Relaxed structures: ZrPt5Sb

In ZrPt5Sb, one Zr atom in 4 was replaced by Sc, Hf or Ta. All runs used one cell of 28 atoms, in which the atoms and the lattice relaxed.

ZrPt5Sb (P4/mmm), relaxed in PBEsol:
{"group": "P4/mmm", "cell": {"a": 3.992, "c": 7.651}, "sites": [["Pt", "1c", 0.5, 0.5, 0], ["Pt", "4i", 0, 0.5, 0.2594], ["Sb", "1d", 0.5, 0.5, 0.5], ["Zr", "1a", 0, 0, 0]]}

ZrPt5Sb (P4/mmm), relaxed in HSE06:
{"group": "P4/mmm", "cell": {"a": 4.014, "c": 7.615}, "sites": [["Pt", "1c", 0.5, 0.5, 0], ["Pt", "4i", 0, 0.5, 0.2616], ["Sb", "1d", 0.5, 0.5, 0.5], ["Zr", "1a", 0, 0, 0]]}

ZrPt5Sb (P4/mmm), relaxed in HISS:
{"group": "P4/mmm", "cell": {"a": 4.008, "c": 7.566}, "sites": [["Pt", "1c", 0.5, 0.5, 0], ["Pt", "4i", 0, 0.5, 0.2628], ["Sb", "1d", 0.5, 0.5, 0.5], ["Zr", "1a", 0, 0, 0]]}

Sc substituting for Zr in ZrPt5Sb (P4/mmm), 1 in 4, relaxed in r2SCAN:
{"group": "I4/mmm", "cell": {"a": 8.044, "c": 15.246}, "sites": [["Pt", "8h", 0.2499, 0.2499, 0.5], ["Pt", "16n", 0, 0.2495, 0.1302], ["Pt", "16n", 0, 0.2502, 0.3696], ["Sb", "8f", 0.25, 0.25, 0.25], ["Sc", "2a", 0, 0, 0], ["Zr", "2b", 0, 0, 0.5], ["Zr", "4c", 0, 0.5, 0]]}

Sc substituting for Zr in ZrPt5Sb (P4/mmm), 1 in 4, relaxed in PBEsol:
{"group": "I4/mmm", "cell": {"a": 7.986, "c": 15.21}, "sites": [["Pt", "8h", 0.2499, 0.2499, 0.5], ["Pt", "16n", 0, 0.2495, 0.1298], ["Pt", "16n", 0, 0.2502, 0.37], ["Sb", "8f", 0.25, 0.25, 0.25], ["Sc", "2a", 0, 0, 0], ["Zr", "2b", 0, 0, 0.5], ["Zr", "4c", 0, 0.5, 0]]}

Sc substituting for Zr in ZrPt5Sb (P4/mmm), 1 in 4, relaxed in HSE06:
{"group": "I4/mmm", "cell": {"a": 8.036, "c": 15.127}, "sites": [["Pt", "8h", 0.2496, 0.2496, 0.5], ["Pt", "16n", 0, 0.25, 0.1311], ["Pt", "16n", 0, 0.2501, 0.3688], ["Sb", "8f", 0.25, 0.25, 0.25], ["Sc", "2a", 0, 0, 0], ["Zr", "2b", 0, 0, 0.5], ["Zr", "4c", 0, 0.5, 0]]}

Hf substituting for Zr in ZrPt5Sb (P4/mmm), 1 in 4, relaxed in r2SCAN:
{"group": "I4/mmm", "cell": {"a": 8.037, "c": 15.335}, "sites": [["Hf", "2a", 0, 0, 0], ["Pt", "8h", 0.2496, 0.2496, 0], ["Pt", "16n", 0, 0.2495, 0.1299], ["Pt", "16n", 0, 0.2502, 0.3699], ["Sb", "8f", 0.25, 0.25, 0.25], ["Zr", "2b", 0, 0, 0.5], ["Zr", "4c", 0, 0.5, 0]]}

Hf substituting for Zr in ZrPt5Sb (P4/mmm), 1 in 4, relaxed in PBEsol:
{"group": "I4/mmm", "cell": {"a": 7.981, "c": 15.296}, "sites": [["Hf", "2a", 0, 0, 0], ["Pt", "8h", 0.2497, 0.2497, 0], ["Pt", "16n", 0, 0.2496, 0.1295], ["Pt", "16n", 0, 0.2501, 0.3703], ["Sb", "8f", 0.25, 0.25, 0.25], ["Zr", "2b", 0, 0, 0.5], ["Zr", "4c", 0, 0.5, 0]]}

Hf substituting for Zr in ZrPt5Sb (P4/mmm), 1 in 4, relaxed in HSE06:
{"group": "I4/mmm", "cell": {"a": 8.027, "c": 15.224}, "sites": [["Hf", "2a", 0, 0, 0], ["Pt", "8h", 0.2498, 0.2498, 0], ["Pt", "16n", 0, 0.2498, 0.1307], ["Pt", "16n", 0, 0.2501, 0.3692], ["Sb", "8f", 0.25, 0.25, 0.25], ["Zr", "2b", 0, 0, 0.5], ["Zr", "4c", 0, 0.5, 0]]}

Ta substituting for Zr in ZrPt5Sb (P4/mmm), 1 in 4, relaxed in r2SCAN:
{"group": "I4/mmm", "cell": {"a": 8.013, "c": 15.382}, "sites": [["Pt", "8h", 0.2472, 0.2472, 0], ["Pt", "16n", 0, 0.2469, 0.1283], ["Pt", "16n", 0, 0.2507, 0.3702], ["Sb", "8f", 0.25, 0.25, 0.25], ["Ta", "2a", 0, 0, 0], ["Zr", "2b", 0, 0, 0.5], ["Zr", "4c", 0, 0.5, 0]]}

Ta substituting for Zr in ZrPt5Sb (P4/mmm), 1 in 4, relaxed in PBEsol:
{"group": "I4/mmm", "cell": {"a": 7.957, "c": 15.347}, "sites": [["Pt", "8h", 0.2475, 0.2475, 0], ["Pt", "16n", 0, 0.2472, 0.128], ["Pt", "16n", 0, 0.2507, 0.3707], ["Sb", "8f", 0.25, 0.25, 0.25], ["Ta", "2a", 0, 0, 0], ["Zr", "2b", 0, 0, 0.5], ["Zr", "4c", 0, 0.5, 0]]}

Ta substituting for Zr in ZrPt5Sb (P4/mmm), 1 in 4, relaxed in HSE06:
{"group": "I4/mmm", "cell": {"a": 7.995, "c": 15.283}, "sites": [["Pt", "8h", 0.2472, 0.2472, 0], ["Pt", "16n", 0, 0.2469, 0.129], ["Pt", "16n", 0, 0.2506, 0.3696], ["Sb", "8f", 0.25, 0.25, 0.25], ["Ta", "2a", 0, 0, 0], ["Zr", "2b", 0, 0, 0.5], ["Zr", "4c", 0, 0.5, 0]]}

Ta substituting for Zr in ZrPt5Sb (P4/mmm), 1 in 4, relaxed in HISS:
{"group": "I4/mmm", "cell": {"a": 7.981, "c": 15.189}, "sites": [["Pt", "8h", 0.2471, 0.2471, 0], ["Pt", "16n", 0, 0.2468, 0.1296], ["Pt", "16n", 0, 0.2506, 0.369], ["Sb", "8f", 0.25, 0.25, 0.25], ["Ta", "2a", 0, 0, 0], ["Zr", "2b", 0, 0, 0.5], ["Zr", "4c", 0, 0.5, 0]]}
